Relaxed structures from a DFT study of these cases:
- an O vacancy near the interface of amorphous HfO2 on amorphous InGaZn4O7
- an O vacancy with added H near the interface of amorphous HfO2 on amorphous InGaZn4O7

They can include metastable forms and reference structures, such as a clean host or a free molecule. Learned potentials proposed many of the starting structures, and made any amorphous part.

A periodic cell (Ga11HHf40In11O156Zn44, charge +2, net moment 1 μB), relaxed in r2SCAN:
263
Lattice="11 0 0 0 11 0 0 0 26.5684" pbc="T T T"
O 4.422 8.624 0.108
O 10.938 7.111 0.54
O 2.969 6.476 0.656
In 1.428 2.535 0.863
O 6.777 8.971 0.912
O 9.716 9.486 0.865
Zn 0.124 10.803 1.049
Zn 7.351 7.12 1.126
O 1.908 10.016 1.227
O 6.175 5.572 1.321
Zn 5.934 1.797 1.444
Zn 2.883 8.395 1.438
O 5.188 0 1.479
O 1.276 4.5 1.485
In 7.997 10.499 1.61
O 10.832 1.57 2.025
Zn 4.424 6.023 1.991
Zn 3.33 0.086 2.093
Zn 10.163 7.914 2.187
O 7.784 1.445 2.304
O 2.605 1.86 2.47
O 5.354 3.27 2.513
Zn 5.535 9.145 2.51
O 8.876 4.133 2.677
Zn 6.903 4.373 2.709
Ga 9.279 2.371 2.788
O 8.416 7.266 2.784
O 4.213 7.821 2.858
Zn 1.457 5.196 3.234
O 3.448 5.428 3.612
O 0.1 6.532 3.64
O 7.035 9.961 3.575
Zn 0.97 1.853 3.725
In 3.717 3.222 3.733
O 10.256 9.198 3.897
O 3.973 10.592 3.952
In 9.028 5.723 4.127
Zn 5.769 0.244 4.375
O 1.706 3.542 4.434
O 9.949 1.891 4.516
O 2.178 8.377 4.544
Zn 8.207 8.726 4.495
O 7.064 4.892 4.614
Ga 3.595 7.053 4.62
Zn 10.142 10.955 4.732
Ga 0.393 7.976 4.765
O 5.027 2.083 5.004
O 1.268 0.316 5.084
Ga 2.74 10.05 5.147
Zn 6.369 3.374 5.5
O 8.263 7.205 5.671
O 5.049 7.407 5.689
Zn 1.044 4.707 5.92
O 10.045 4.978 5.859
Zn 9.561 3.084 6.114
Zn 6.512 6.16 6.097
O 8.876 10.386 6.092
O 2.385 6.119 6.243
O 5.998 10.868 6.365
Ga 1.18 1.369 6.64
O 0.085 7.95 6.57
O 7.766 2.432 6.727
Zn 5.36 9.002 6.737
Zn 4.671 1.332 6.756
Ga 7.683 0.514 6.928
O 0.46 3.017 6.923
O 5.346 4.522 6.877
O 3.295 9.516 6.862
In 9.46 6.587 7.33
O 2.852 1.151 7.39
Zn 10.197 9.582 7.368
Zn 3.702 5.314 7.476
Zn 1.983 7.681 7.545
O 0.081 0.326 7.695
O 7.624 5.539 7.97
O 6.346 8.359 8.338
In 6.578 3.671 8.425
O 5.229 2.037 8.495
Ga 2.667 10.479 8.454
O 7.697 0.287 8.742
Zn 0.637 3.903 8.719
O 10.682 5.588 8.738
O 9.399 8.404 8.748
O 3.482 6.914 8.835
O 1.456 9.112 8.825
O 2.602 4.164 8.876
Zn 3.313 2.374 9.205
Ga 0.234 0.942 9.436
Zn 4.631 8.372 9.429
Zn 5.747 0.558 9.609
In 6.735 6.474 9.603
O 4.197 10.267 9.584
O 2.039 0.791 9.822
O 10.674 2.615 9.815
In 7.707 9.362 9.791
O 5.34 4.91 10.029
In 10.943 8.954 10.301
Zn 8.266 1.374 10.423
O 7.368 3.139 10.415
In 3.282 5.522 10.437
O 10.102 10.892 10.382
Ga 10.273 5.93 10.473
O 6.044 8.011 10.847
O 8.421 6.136 10.89
O 4.07 2.109 11.039
O 6.9 0.001 11.091
O 0.533 7.127 11.079
Zn 5.571 3.367 11.358
In 3.328 -0.001 11.516
O 8.927 8.88 11.502
Zn 8.405 4.287 11.656
O 10.406 4.57 11.738
Zn 10.769 2.645 11.768
O 1.584 9.815 11.933
O 2.282 4.603 12.078
O 3.7 6.894 12.101
Zn 2.059 7.97 12.161
Zn 9.403 10.642 12.235
O 9.082 1.62 12.297
Zn 2.752 2.682 12.405
Zn 8.278 7.401 12.55
Ga 5.163 7.955 12.544
O 4.692 9.74 12.595
Zn 6.365 10.783 12.931
O 1.018 1.851 12.982
Zn 0.574 5.452 13.064
O 5.144 4.01 13.167
O 6.518 7.04 13.432
O 3.714 0.956 13.464
O 8.174 4.126 13.593
Zn 3.504 5.146 13.579
Zn 1.038 10.883 13.675
O 6.539 1.611 13.788
O 1.367 7.139 13.775
Ga 8.262 2.288 13.859
O 9.507 6.694 13.911
O 10.19 10 13.88
Zn 6.464 5.098 13.996
Zn 10.721 8.147 14.302
O 7.127 9.597 14.298
O 2.96 3.229 14.429
Zn 4.068 10.273 14.604
Hf 4.809 2.232 14.679
O 10.931 4.309 14.66
O 4.483 8.223 14.761
O 2.167 9.753 14.901
Hf 1.129 2.719 14.977
O 9.282 1.547 15.201
Hf 9.261 5.275 15.353
O 3.134 5.779 15.407
Hf 2.547 7.721 15.397
Hf 8.71 10.358 15.355
Hf 6.468 7.867 15.537
O 0.946 0.889 15.608
O 7.226 5.916 15.643
O 4.752 0.699 16.045
O 5.145 3.79 16.037
O 8.428 8.38 16.132
O 0.62 7.978 16.157
O 8.192 3.788 16.279
O 7.494 0.483 16.545
O 10.205 10.036 16.625
O 1.829 3.316 16.823
Hf 1.265 10.304 16.841
O 5.798 9.107 17.012
Hf 3.401 4.607 17.051
O 5.371 6.583 17.133
Hf 8.711 2.068 17.24
O 9.776 6.047 17.166
O 2.868 8.774 17.212
Hf 6.582 4.736 17.397
Hf 10.051 8.066 17.43
Hf 5.841 0.041 17.668
O 1.949 0.679 18.084
O 10.256 3.521 18.087
O 2.93 6.176 18.249
Hf 4.336 7.929 18.218
O 10.162 1.048 18.3
O 7.254 2.905 18.378
Hf 0.921 2.292 18.513
O 4.868 4.246 18.495
O 0.282 9.417 18.657
O 7.655 5.885 18.851
O 8.737 8.677 18.919
O 7.532 0.317 18.995
O 4.845 9.755 19.092
O 5.072 1.439 19.21
Hf 9.569 5.075 19.202
O 2.319 3.755 19.257
O 0.371 6.888 19.386
Hf 9.397 10.607 19.567
H 5.644 7.309 19.838
Hf 1.898 5.648 20.04
Hf 4.185 3.194 20.079
Hf 7.235 1.979 20.322
Hf 7.725 7.612 20.253
Hf 1.093 8.739 20.332
O 8.661 3.647 20.42
O 2.941 7.596 20.414
O 0.665 1.97 20.532
O 2.431 10.276 20.576
Hf 4.383 10.949 20.596
O 10.982 4.663 20.716
O 9.011 1.119 20.861
O 9.057 6.424 20.964
O 5.902 3.396 21.103
O 10.927 10.333 21.055
O 3.36 1.64 21.236
O 3.611 5.014 21.167
O 8.404 9.504 21.303
O 6.205 0.491 21.433
Hf 10.06 2.724 21.565
Hf 4.661 7.406 21.703
Hf 1.608 0.673 21.859
O 6.698 7.951 22.018
O 4.727 9.434 21.952
O 10.995 8.017 22.077
O 1.458 6.009 22.267
Hf 10.303 5.886 22.466
O 5.745 5.891 22.633
O 7.858 2.529 22.695
Hf 6.688 9.989 22.66
Hf 9.929 9.857 22.84
Hf 6.541 4.058 22.943
O 10.866 1.16 22.957
O 1.796 3.308 23.003
Hf 3.014 4.735 23.131
O 1.694 9.746 23.071
O 10.353 3.944 23.186
O 3.569 7.284 23.348
O 8.281 5.428 23.47
Hf 1.525 7.744 23.511
O 4.648 3.496 23.632
O 8.32 10.874 23.566
O 2.355 1.017 23.831
O 8.827 8.251 23.756
Hf 7.126 7.066 24.091
O 5.755 0.633 24.241
Hf 0.598 2.474 24.487
O 10.951 6.705 24.466
O 6.107 8.885 24.451
Hf 7.751 1.469 24.647
O 10.809 9.626 24.737
Hf 4.056 1.879 24.804
Zn 9.157 4.117 24.85
O 2.459 5.691 24.849
O 7.167 3.551 24.999
O 9.541 2.162 25.09
Hf 1.868 10.432 25.105
O 5.606 6.11 25.234
O 2.164 8.395 25.32
Hf 3.915 7.154 25.494
O 2.469 2.896 25.653
O 0.028 4.097 25.729
Hf 9.835 8.091 25.652
O 3.716 0.049 25.754
O 8.165 6.991 25.9
O 0.78 0.913 26.035
Hf 5.603 10.178 26.042
O 7.34 0.351 26.306
O 5.239 2.635 26.349
Zn 5.949 4.459 26.284
Hf 1.105 5.651 26.415

A periodic cell (Ga11HHf40In11O156Zn44, charge +3), relaxed in r2SCAN:
263
Lattice="11 0 0 0 11 0 0 0 26.5684" pbc="T T T"
O 4.508 8.559 0.073
O 3.038 6.432 0.604
O 0.078 7.139 0.684
In 1.566 2.56 0.812
O 6.823 8.968 0.934
O 9.755 9.503 1.018
Zn 0.154 10.849 1.036
O 1.957 9.993 1.099
O 6.183 5.565 1.246
Zn 7.364 7.116 1.219
Zn 2.937 8.363 1.383
Zn 5.906 1.831 1.464
O 1.339 4.489 1.457
O 5.259 10.98 1.51
In 8 10.532 1.636
Zn 3.367 0.058 2.049
O 10.888 1.608 2
Zn 4.445 5.966 1.988
O 7.805 1.484 2.276
Zn 10.207 7.927 2.302
O 2.666 1.843 2.435
O 5.363 3.313 2.539
Zn 5.572 9.124 2.562
O 8.906 4.149 2.662
Zn 6.934 4.378 2.674
Ga 9.319 2.385 2.758
O 8.441 7.271 2.837
O 4.236 7.797 2.825
Zn 1.462 5.173 3.223
O 3.446 5.424 3.606
O 7.06 9.967 3.603
Zn 0.999 1.84 3.687
In 3.734 3.218 3.746
O 0.122 6.498 3.693
O 3.985 10.562 3.923
O 10.298 9.17 3.974
In 9.04 5.707 4.149
Zn 5.77 0.245 4.375
O 1.72 3.517 4.423
O 9.961 1.882 4.495
O 2.201 8.363 4.537
Zn 8.232 8.735 4.541
O 7.075 4.892 4.598
Ga 3.612 7.046 4.595
Zn 10.166 10.956 4.725
Ga 0.435 7.935 4.821
O 5.035 2.062 5.009
O 1.293 0.316 5.069
Ga 2.756 10.042 5.135
Zn 6.376 3.369 5.464
O 8.276 7.197 5.696
O 5.062 7.402 5.665
Zn 1.05 4.682 5.915
O 10.051 4.952 5.872
Zn 9.567 3.059 6.098
Zn 6.519 6.15 6.082
O 8.887 10.387 6.084
O 2.382 6.099 6.243
O 6.001 10.858 6.37
Ga 1.193 1.353 6.633
O 0.11 7.927 6.618
O 7.767 2.422 6.716
Zn 5.366 8.993 6.713
Zn 4.678 1.328 6.763
Ga 7.686 0.509 6.913
O 0.461 2.993 6.927
O 5.348 4.504 6.859
O 3.302 9.509 6.854
In 9.467 6.557 7.334
Zn 10.193 9.571 7.347
O 2.86 1.145 7.392
Zn 3.704 5.29 7.457
Zn 1.996 7.656 7.563
O 0.113 0.295 7.703
O 7.628 5.512 7.961
O 6.349 8.342 8.316
In 6.585 3.652 8.401
Ga 2.677 10.469 8.445
O 5.228 2.029 8.51
O 7.713 0.28 8.731
Zn 0.641 3.875 8.72
O 10.667 5.546 8.744
O 9.388 8.397 8.732
O 3.495 6.893 8.83
O 2.604 4.154 8.871
O 1.499 9.087 8.86
Zn 3.312 2.366 9.206
Ga 0.254 0.926 9.444
Zn 4.63 8.366 9.387
Zn 5.78 0.534 9.577
In 6.726 6.455 9.571
O 4.223 10.263 9.566
O 2.06 0.78 9.822
In 7.701 9.348 9.768
O 10.729 2.598 9.874
O 5.337 4.901 10.022
In 10.913 8.932 10.254
Zn 8.279 1.377 10.4
O 7.363 3.13 10.404
In 3.284 5.495 10.427
O 10.119 10.877 10.387
Ga 10.265 5.898 10.472
O 6.058 8.004 10.817
O 8.409 6.121 10.876
O 0.526 7.115 11.038
O 4.026 2.144 11.068
O 6.92 10.993 11.085
Zn 5.563 3.366 11.345
In 3.37 0.024 11.49
O 8.916 8.867 11.488
Zn 8.398 4.273 11.641
Zn 10.792 2.634 11.834
O 10.402 4.561 11.763
O 1.626 9.84 11.916
Zn 2.06 7.977 12.049
O 2.268 4.614 12.095
O 3.692 6.901 12.085
Zn 9.347 10.632 12.215
O 9.086 1.623 12.269
Zn 2.72 2.685 12.468
Zn 8.231 7.385 12.502
Ga 5.154 7.979 12.472
O 4.698 9.756 12.576
Zn 6.359 10.791 12.924
Zn 0.592 5.493 13.035
O 0.974 1.851 13.181
O 5.143 4.044 13.151
O 6.457 7.071 13.436
O 3.71 0.979 13.474
Zn 1.012 10.867 13.535
O 8.178 4.136 13.586
Zn 3.511 5.19 13.576
O 1.308 7.253 13.686
O 6.525 1.623 13.756
Ga 8.246 2.293 13.81
O 9.458 6.723 13.877
O 10.179 10.046 13.875
Zn 6.466 5.104 14.011
Zn 10.642 8.182 14.273
O 7.142 9.611 14.299
O 2.976 3.272 14.445
Zn 4.024 10.355 14.642
Hf 4.819 2.284 14.666
O 10.99 4.4 14.695
O 4.412 8.372 14.82
O 2.021 10.028 15.005
O 9.241 1.519 15.142
Hf 1.155 2.843 15.114
Hf 9.274 5.335 15.339
Hf 2.442 7.86 15.29
O 3.077 5.936 15.369
Hf 8.715 10.369 15.375
Hf 6.486 7.903 15.484
O 7.256 5.949 15.633
O 4.783 0.774 16.048
O 5.184 3.864 15.981
O 0.54 7.933 16.107
O 8.243 3.811 16.242
O 8.414 8.392 16.178
O 0.743 1.327 16.287
O 7.574 0.464 16.642
O 10.201 10.051 16.665
O 1.997 3.53 16.896
Hf 3.523 4.842 17.036
O 5.29 6.528 16.989
O 5.83 9.135 16.988
Hf 1.245 10.405 16.984
O 2.771 8.814 17.149
Hf 8.829 2.106 17.162
O 9.764 6.054 17.175
Hf 6.634 4.671 17.354
Hf 10.052 8.066 17.465
Hf 5.853 0.097 17.676
O 10.331 3.503 18.007
Hf 4.339 7.976 17.992
O 2.104 0.62 18.3
O 7.262 2.771 18.278
O 10.124 1.034 18.377
Hf 1.023 2.276 18.421
O 3.02 6.271 18.424
O 4.912 4.265 18.482
O 0.312 9.392 18.674
O 7.655 5.755 18.808
O 4.671 9.845 18.973
O 7.399 0.141 19.133
O 8.783 8.569 19.11
O 5.072 1.48 19.223
Hf 9.623 5.041 19.161
O 2.304 3.74 19.404
O 0.3 6.805 19.384
Hf 9.341 10.634 19.524
O 5.592 7.664 19.769
H 5.536 8.664 19.827
Hf 4.217 3.233 20.072
Hf 1.817 5.612 20.145
Hf 7.181 1.968 20.312
O 8.706 3.523 20.295
Hf 7.675 7.393 20.283
Hf 0.934 8.723 20.449
O 0.597 1.865 20.488
Hf 4.288 10.955 20.558
O 10.979 4.585 20.727
O 2.605 7.53 20.798
O 2.323 10.264 20.758
O 8.902 1.028 20.91
O 9.053 6.219 20.959
O 5.942 3.505 21.071
O 10.564 10.101 21.118
O 3.367 1.677 21.204
O 3.659 5.071 21.307
O 6.031 0.579 21.476
Hf 10.034 2.648 21.526
Hf 4.5 7.221 21.629
O 7.609 8.823 21.669
O 4.819 9.268 21.781
Hf 1.639 0.796 21.93
O 6.249 6.311 22.214
O 10.952 7.832 22.166
O 1.42 5.782 22.387
Hf 10.273 5.793 22.484
O 7.792 2.603 22.64
Hf 6.513 10.133 22.763
O 1.705 3.009 22.853
Hf 6.615 4.196 22.926
O 10.857 1.062 23.003
O 1.371 9.675 23.148
Hf 10.08 9.88 23.136
O 10.307 3.838 23.189
Hf 2.874 4.485 23.208
O 3.68 7.242 23.379
O 8.389 5.534 23.511
Hf 1.593 7.612 23.493
O 8.323 10.906 23.453
O 4.707 3.553 23.584
O 2.54 0.817 23.817
O 8.969 8.358 23.998
O 5.772 0.585 24.244
Hf 7.323 7.152 24.244
O 6.123 8.851 24.41
Hf 0.505 2.44 24.522
Hf 7.778 1.506 24.639
O 0.062 6.756 24.623
Hf 4.143 1.876 24.839
O 2.498 5.669 24.817
O 7.246 3.591 24.927
Zn 9.176 4.142 24.948
O 5.72 6.022 25.012
O 9.558 2.069 25.141
O 10.829 9.784 25.074
Hf 1.94 10.392 25.181
O 2.298 8.369 25.253
O 2.46 2.987 25.42
Hf 4.025 7.084 25.458
O 0.027 4.122 25.715
O 3.782 0.086 25.86
Hf 9.947 8.132 25.857
O 8.265 6.982 26.026
O 0.907 0.986 26.068
Hf 5.639 10.174 26.105
Zn 5.997 4.39 26.239
O 7.391 0.324 26.265
O 5.191 2.598 26.353
Hf 1.148 5.674 26.403

A periodic cell (Ga11HHf40In11O156Zn44, charge +3), relaxed in r2SCAN:
263
Lattice="11 0 0 0 11 0 0 0 26.5684" pbc="T T T"
O 4.346 8.652 0.168
O 10.939 7.138 0.522
O 2.954 6.473 0.64
O 9.702 9.522 0.846
In 1.47 2.519 0.872
O 6.739 8.999 0.946
Zn 7.337 7.149 1.147
Zn 0.14 10.808 1.072
O 6.182 5.589 1.311
O 1.87 9.994 1.385
Zn 5.904 1.84 1.456
O 1.249 4.483 1.475
Zn 2.849 8.374 1.5
O 5.17 0.029 1.551
In 7.98 10.527 1.611
O 10.847 1.583 2.019
Zn 4.424 6.013 1.975
Zn 3.311 0.068 2.159
Zn 10.166 7.932 2.173
O 7.789 1.466 2.31
O 2.624 1.866 2.484
O 5.367 3.308 2.549
Zn 5.528 9.146 2.576
O 8.899 4.147 2.664
Zn 6.925 4.394 2.692
Ga 9.291 2.383 2.779
O 8.426 7.285 2.79
O 4.225 7.798 2.876
Zn 1.455 5.182 3.227
O 3.433 5.425 3.599
O 0.106 6.527 3.628
O 7.05 9.975 3.592
Zn 0.975 1.855 3.723
In 3.729 3.233 3.744
O 10.269 9.195 3.885
O 4.002 10.562 3.99
In 9.049 5.726 4.118
Zn 5.788 0.27 4.367
O 1.712 3.535 4.438
O 9.959 1.89 4.509
O 2.187 8.36 4.543
Zn 8.223 8.715 4.475
O 7.098 4.895 4.613
Ga 3.604 7.037 4.613
Zn 10.154 10.953 4.706
Ga 0.402 7.971 4.75
O 5.035 2.075 5.014
O 1.282 0.308 5.074
Ga 2.741 10.03 5.152
Zn 6.377 3.375 5.457
O 8.286 7.206 5.674
O 5.053 7.387 5.694
Zn 1.056 4.695 5.915
O 10.064 4.971 5.858
Zn 9.571 3.08 6.097
Zn 6.536 6.159 6.075
O 8.903 10.389 6.083
O 2.399 6.099 6.244
O 6.009 10.861 6.371
Ga 1.198 1.357 6.626
O 0.107 7.942 6.56
O 7.774 2.426 6.719
Zn 5.382 8.997 6.697
Zn 4.682 1.325 6.757
Ga 7.699 0.509 6.902
O 0.466 2.995 6.921
O 5.372 4.51 6.87
O 3.289 9.487 6.867
In 9.49 6.571 7.316
Zn 10.203 9.562 7.343
O 2.865 1.138 7.394
Zn 3.726 5.296 7.452
Zn 2.002 7.667 7.523
O 0.146 0.272 7.692
O 7.667 5.505 7.968
O 6.373 8.342 8.305
In 6.615 3.638 8.386
Ga 2.66 10.456 8.439
O 5.238 2.025 8.51
O 7.724 0.27 8.717
Zn 0.658 3.893 8.701
O 10.73 5.596 8.742
O 9.431 8.383 8.74
O 3.516 6.891 8.816
O 2.622 4.141 8.876
O 1.501 9.058 8.864
Zn 3.324 2.348 9.191
Ga 0.242 0.925 9.417
Zn 4.648 8.366 9.367
Zn 5.768 0.506 9.555
In 6.744 6.448 9.563
O 4.205 10.251 9.561
In 7.734 9.339 9.746
O 2.043 0.77 9.823
O 10.668 2.599 9.78
O 5.358 4.891 10.038
In 10.966 8.926 10.296
Zn 8.271 1.34 10.389
O 7.373 3.106 10.397
In 3.309 5.517 10.411
O 10.128 10.87 10.374
Ga 10.289 5.916 10.466
O 6.059 7.986 10.802
O 8.43 6.118 10.875
O 4.039 2.082 11.071
O 6.909 10.97 11.053
O 0.497 7.115 11.175
Zn 5.563 3.324 11.308
O 8.924 8.875 11.474
In 3.319 10.968 11.48
Zn 8.414 4.259 11.599
Zn 10.734 2.623 11.721
O 10.409 4.554 11.738
O 2.275 4.623 12.047
O 1.602 9.783 11.962
O 3.717 6.859 12.114
Zn 2.075 7.945 12.22
Zn 9.443 10.617 12.218
O 9.074 1.583 12.27
Zn 2.659 2.703 12.311
Zn 8.323 7.386 12.493
Ga 5.173 7.944 12.461
O 4.707 9.724 12.547
O 0.975 1.827 12.94
Zn 6.388 10.738 12.879
Zn 0.617 5.446 13.023
O 5.123 3.95 13.149
O 6.523 7.006 13.376
O 3.61 0.852 13.495
O 8.185 4.104 13.555
Zn 3.493 5.147 13.578
O 6.52 1.573 13.739
Zn 1.055 10.825 13.687
Ga 8.241 2.252 13.807
Zn 6.473 5.069 13.835
O 1.452 7.074 13.843
O 10.212 9.912 13.847
O 9.439 6.739 13.971
O 2.904 3.215 14.338
O 7.116 9.564 14.281
Zn 10.817 8.084 14.353
Hf 4.739 2.164 14.549
Zn 4.03 10.208 14.564
O 10.905 4.326 14.664
O 4.51 8.28 14.777
Hf 1.087 2.689 14.902
O 2.119 9.663 14.967
O 9.269 1.453 15.136
Hf 9.247 5.271 15.328
Hf 8.744 10.23 15.328
Hf 6.501 7.798 15.392
O 3.28 5.756 15.457
O 0.955 0.871 15.583
O 7.059 5.79 15.626
Hf 2.588 7.677 15.553
O 4.86 0.711 16.008
O 4.997 3.649 16.025
O 8.245 3.682 16.153
O 0.628 7.707 16.227
O 8.339 8.351 16.191
O 10.3 9.881 16.526
O 7.635 0.293 16.641
O 1.756 3.302 16.759
Hf 1.311 10.327 16.892
Hf 8.832 1.977 17.12
Hf 3.31 4.539 17.09
O 5.479 7.445 17.089
Hf 6.536 4.354 17.153
O 9.578 6.027 17.225
O 2.833 8.855 17.302
Hf 10.083 8.034 17.497
Hf 5.939 0.558 17.737
O 7.038 2.538 17.975
O 10.225 3.478 17.998
O 2.027 0.75 18.056
O 10.23 0.982 18.247
O 2.965 6.227 18.188
O 4.88 4.31 18.447
Hf 0.936 2.308 18.483
Hf 4.238 7.955 18.459
O 0.274 9.451 18.669
O 4.974 9.998 18.717
O 7.463 5.384 18.771
O 8.726 8.711 18.932
O 2.345 3.833 19.149
O 7.551 0.378 19.156
Hf 9.578 5.051 19.155
O 5.056 1.612 19.251
O 0.322 6.914 19.297
H 6.958 5.096 19.551
Hf 9.406 10.635 19.605
O 5.711 7.49 19.897
Hf 1.841 5.692 20.041
Hf 4.192 3.305 20.133
O 8.7 3.556 20.285
O 2.881 7.618 20.396
Hf 7.68 7.894 20.44
Hf 1.067 8.783 20.359
Hf 4.36 10.977 20.443
O 0.735 1.99 20.485
Hf 7.263 1.965 20.547
O 2.436 10.308 20.47
O 10.998 4.657 20.594
O 8.917 6.406 20.831
O 9.085 1.138 20.954
O 5.967 3.58 21.023
O 10.941 10.378 21.072
O 3.384 1.662 21.186
O 3.549 5.045 21.168
O 8.407 9.588 21.304
O 6.087 0.561 21.464
Hf 10.174 2.773 21.52
Hf 4.703 7.441 21.711
O 4.675 9.508 21.833
Hf 1.645 0.682 21.865
O 10.92 8.056 22.044
O 1.38 6.033 22.218
O 6.683 8.116 22.258
Hf 10.146 5.991 22.476
O 7.683 2.524 22.64
O 5.74 5.956 22.619
O 10.884 1.207 22.918
O 1.685 3.327 22.946
Hf 9.85 9.971 22.863
Hf 6.45 10.155 22.87
Hf 6.5 4.147 23.004
O 1.732 9.755 22.993
O 10.242 4.034 23.101
Hf 2.905 4.758 23.135
O 3.513 7.315 23.331
O 8.245 5.587 23.412
Hf 1.484 7.763 23.486
O 4.585 3.542 23.597
O 8.223 10.961 23.56
O 2.356 1.046 23.806
O 8.801 8.365 23.809
O 5.687 0.609 24.242
Hf 7.087 7.154 24.155
O 10.878 6.76 24.413
Hf 0.55 2.486 24.504
O 5.939 8.917 24.561
Hf 7.721 1.567 24.706
O 10.815 9.699 24.693
O 2.389 5.75 24.827
Hf 4.045 1.954 24.877
Zn 9.154 4.199 24.869
O 9.537 2.135 25.032
O 7.212 3.661 24.956
Hf 1.862 10.468 25.048
O 5.565 6.136 25.234
O 2.126 8.441 25.293
Hf 3.886 7.213 25.484
O 2.402 2.971 25.611
O 10.976 4.149 25.675
Hf 9.832 8.161 25.653
O 3.653 0.109 25.808
O 8.169 7.066 25.928
O 0.797 0.927 26.038
Hf 5.521 10.221 26.159
O 7.29 0.401 26.316
O 5.189 2.628 26.339
Zn 5.931 4.454 26.29
Hf 1.084 5.654 26.431
